Relaxed structures from a DFT study of Ag on Ir's site at the 1/2⟨110⟩ 60° dislocation in Ir (Fm-3m)

They can include metastable forms and reference structures, such as a clean host or a free molecule. Learned potentials proposed many of the starting structures, and made any amorphous part.

The defect in the perfect supercell (AgIr242), relaxed in PBEsol with the first 39 atoms held:
243
Lattice="21.1117 0 1.3543 11.7287 19.9043 1.3543 0 0 8.1259" pbc="T T T"
Ir 7.037 6.635 1.354
Ir 8.601 8.846 1.354
Ir 7.819 4.423 2.709
Ir 9.383 6.635 2.709
Ir 6.255 8.846 2.709
Ir 10.947 8.846 2.709
Ir 25.021 8.846 2.709
Ir 17.202 11.058 2.709
Ir 21.894 11.058 2.709
Ir 18.766 13.27 2.709
Ir 20.33 15.481 2.709
Ir 7.037 6.635 4.063
Ir 8.601 8.846 4.063
Ir 19.548 11.058 4.063
Ir 21.112 13.27 4.063
Ir 7.819 4.423 5.417
Ir 9.383 6.635 5.417
Ir 6.255 8.846 5.417
Ir 10.947 8.846 5.417
Ir 25.021 8.846 5.417
Ir 17.202 11.058 5.417
Ir 21.894 11.058 5.417
Ir 18.766 13.27 5.417
Ir 20.33 15.481 5.417
Ir 7.037 6.635 6.772
Ir 8.601 8.846 6.772
Ir 19.548 11.058 6.772
Ir 21.112 13.27 6.772
Ir 7.819 4.423 8.126
Ir 9.383 6.635 8.126
Ir 6.255 8.846 8.126
Ir 10.947 8.846 8.126
Ir 25.021 8.846 8.126
Ir 17.202 11.058 8.126
Ir 21.894 11.058 8.126
Ir 18.766 13.27 8.126
Ir 20.33 15.481 8.126
Ir 19.548 11.058 9.48
Ir 21.112 13.27 9.48
Ir 0.035 0.001 0.016
Ir 2.351 0 1.354
Ir 7.038 -0.001 1.354
Ir 11.724 -0.001 1.355
Ir 16.384 0 1.371
Ir 3.913 2.214 1.354
Ir 8.601 2.211 1.354
Ir 13.292 2.212 1.354
Ir 17.972 2.245 1.372
Ir 5.474 4.424 1.354
Ir 10.165 4.423 1.355
Ir 14.855 4.425 1.354
Ir 11.728 6.634 1.355
Ir 16.419 6.639 1.355
Ir 13.293 8.845 1.354
Ir 10.165 11.057 1.355
Ir 14.856 11.059 1.354
Ir 11.73 13.264 1.355
Ir 13.294 15.48 1.354
Ir 0.002 -0.001 2.71
Ir 4.682 0 2.709
Ir 9.381 0 2.709
Ir 14.069 0 2.709
Ir 18.766 0.001 2.739
Ir 1.564 2.213 2.709
Ir 6.257 2.21 2.708
Ir 10.945 2.212 2.709
Ir 15.636 2.213 2.711
Ir 20.325 2.205 2.7
Ir 3.128 4.423 2.709
Ir 12.51 4.423 2.708
Ir 17.2 4.429 2.709
Ir 21.895 4.424 2.709
Ir 4.692 6.635 2.709
Ir 14.074 6.636 2.709
Ir 18.767 6.639 2.708
Ir 23.458 6.635 2.71
Ir 15.637 8.849 2.708
Ir 20.33 8.847 2.709
Ir 7.819 11.056 2.709
Ir 12.512 11.056 2.709
Ir 26.584 11.057 2.708
Ir 9.382 13.265 2.709
Ir 14.075 13.268 2.709
Ir 23.457 13.268 2.709
Ir 28.149 13.265 2.71
Ir 10.948 15.475 2.708
Ir 15.639 15.481 2.708
Ir 25.018 15.479 2.709
Ir 29.712 15.476 2.71
Ir 12.513 17.691 2.711
Ir 17.204 17.692 2.709
Ir 21.893 17.692 2.71
Ir 26.581 17.69 2.71
Ir 31.288 17.659 2.725
Ir 2.351 0 4.063
Ir 7.04 0 4.063
Ir 11.738 0 4.063
Ir 16.418 0.001 4.063
Ir 3.914 2.214 4.063
Ir 8.601 2.212 4.063
Ir 13.288 2.215 4.063
Ir 17.982 2.214 4.064
Ir 5.474 4.423 4.063
Ir 10.165 4.424 4.063
Ir 14.851 4.426 4.063
Ir 19.55 4.424 4.063
Ir 11.729 6.636 4.063
Ir 16.423 6.627 4.063
Ir 21.111 6.635 4.063
Ir 13.292 8.846 4.063
Ir 17.982 8.848 4.063
Ir 22.676 8.847 4.063
Ir 10.167 11.056 4.063
Ir 14.857 11.058 4.063
Ir 24.24 11.058 4.063
Ir 11.726 13.278 4.063
Ir 16.42 13.269 4.063
Ir 25.803 13.268 4.064
Ir 13.298 15.478 4.063
Ir 17.984 15.48 4.063
Ir 22.675 15.481 4.063
Ir 27.366 15.48 4.063
Ir 14.861 17.689 4.063
Ir 19.547 17.692 4.063
Ir 24.235 17.69 4.064
Ir 28.935 17.698 4.055
Ir 0.036 0 5.402
Ir 4.696 0.001 5.417
Ir 9.382 0 5.418
Ir 14.069 0 5.418
Ir 18.766 -0.001 5.387
Ir 1.568 2.214 5.417
Ir 6.256 2.212 5.417
Ir 10.945 2.212 5.418
Ir 15.636 2.213 5.416
Ir 20.325 2.206 5.426
Ir 3.131 4.425 5.417
Ir 12.51 4.423 5.418
Ir 17.201 4.429 5.419
Ir 21.895 4.425 5.418
Ir 4.692 6.636 5.417
Ir 14.074 6.636 5.418
Ir 18.767 6.639 5.418
Ir 23.458 6.636 5.416
Ir 15.637 8.848 5.417
Ir 20.33 8.848 5.417
Ir 7.819 11.057 5.418
Ir 12.512 11.056 5.418
Ir 26.585 11.057 5.418
Ir 9.382 13.265 5.418
Ir 14.075 13.268 5.417
Ir 23.457 13.269 5.417
Ir 28.149 13.269 5.417
Ir 10.949 15.475 5.418
Ir 15.639 15.481 5.418
Ir 25.021 15.481 5.418
Ir 29.711 15.48 5.418
Ir 12.513 17.691 5.416
Ir 17.204 17.693 5.417
Ir 21.892 17.694 5.418
Ir 26.585 17.691 5.418
Ir 31.279 17.691 5.417
Ir 2.351 0.001 6.772
Ir 7.036 0 6.772
Ir 11.723 0 6.771
Ir 16.385 -0.001 6.756
Ir 3.911 2.212 6.772
Ir 8.601 2.211 6.772
Ir 13.291 2.213 6.772
Ir 17.973 2.246 6.756
Ir 5.474 4.424 6.771
Ir 10.164 4.423 6.772
Ir 14.855 4.424 6.773
Ir 19.549 4.428 6.771
Ir 11.728 6.634 6.771
Ir 16.419 6.64 6.772
Ir 21.112 6.639 6.771
Ir 13.293 8.845 6.772
Ir 17.984 8.848 6.771
Ir 22.677 8.847 6.772
Ir 10.165 11.057 6.772
Ir 14.856 11.059 6.773
Ir 24.24 11.058 6.772
Ir 11.73 13.265 6.772
Ir 16.421 13.27 6.771
Ir 25.802 13.269 6.771
Ir 13.294 15.48 6.772
Ir 17.984 15.481 6.771
Ir 22.675 15.48 6.772
Ir 27.366 15.48 6.771
Ir 14.857 17.692 6.772
Ir 19.548 17.693 6.772
Ir 24.236 17.69 6.772
Ir 28.935 17.699 6.781
Ir 4.697 0 8.127
Ir 9.384 0 8.126
Ir 14.07 -0.001 8.126
Ag 18.766 0 8.126
Ir 1.568 2.214 8.127
Ir 6.256 2.212 8.126
Ir 10.947 2.212 8.127
Ir 15.647 2.206 8.126
Ir 20.353 2.246 8.126
Ir 3.131 4.425 8.127
Ir 12.509 4.424 8.126
Ir 17.202 4.428 8.127
Ir 21.897 4.428 8.126
Ir 4.692 6.636 8.126
Ir 14.074 6.635 8.126
Ir 18.766 6.637 8.126
Ir 23.454 6.629 8.126
Ir 15.639 8.847 8.126
Ir 20.33 8.848 8.126
Ir 7.819 11.057 8.126
Ir 12.51 11.057 8.126
Ir 26.585 11.058 8.126
Ir 9.383 13.267 8.126
Ir 14.075 13.269 8.126
Ir 23.457 13.268 8.127
Ir 28.148 13.265 8.125
Ir 10.947 15.476 8.126
Ir 15.64 15.48 8.126
Ir 25.018 15.479 8.125
Ir 29.712 15.476 8.125
Ir 12.502 17.699 8.127
Ir 17.202 17.692 8.126
Ir 21.893 17.692 8.126
Ir 26.581 17.69 8.126
Ir 31.288 17.66 8.109
Ir 19.549 4.428 9.481
Ir 21.113 6.639 9.481
Ir 17.984 8.847 9.48
Ir 22.675 8.845 9.48
Ir 24.239 11.056 9.48
Ir 16.421 13.27 9.481
Ir 25.806 13.274 9.481
Ir 17.985 15.481 9.481
Ir 22.675 15.48 9.481
Ir 27.364 15.476 9.48
Ir 14.858 17.692 9.48
Ir 19.548 17.693 9.48
Ir 24.238 17.692 9.48
Ir 28.908 17.659 9.481
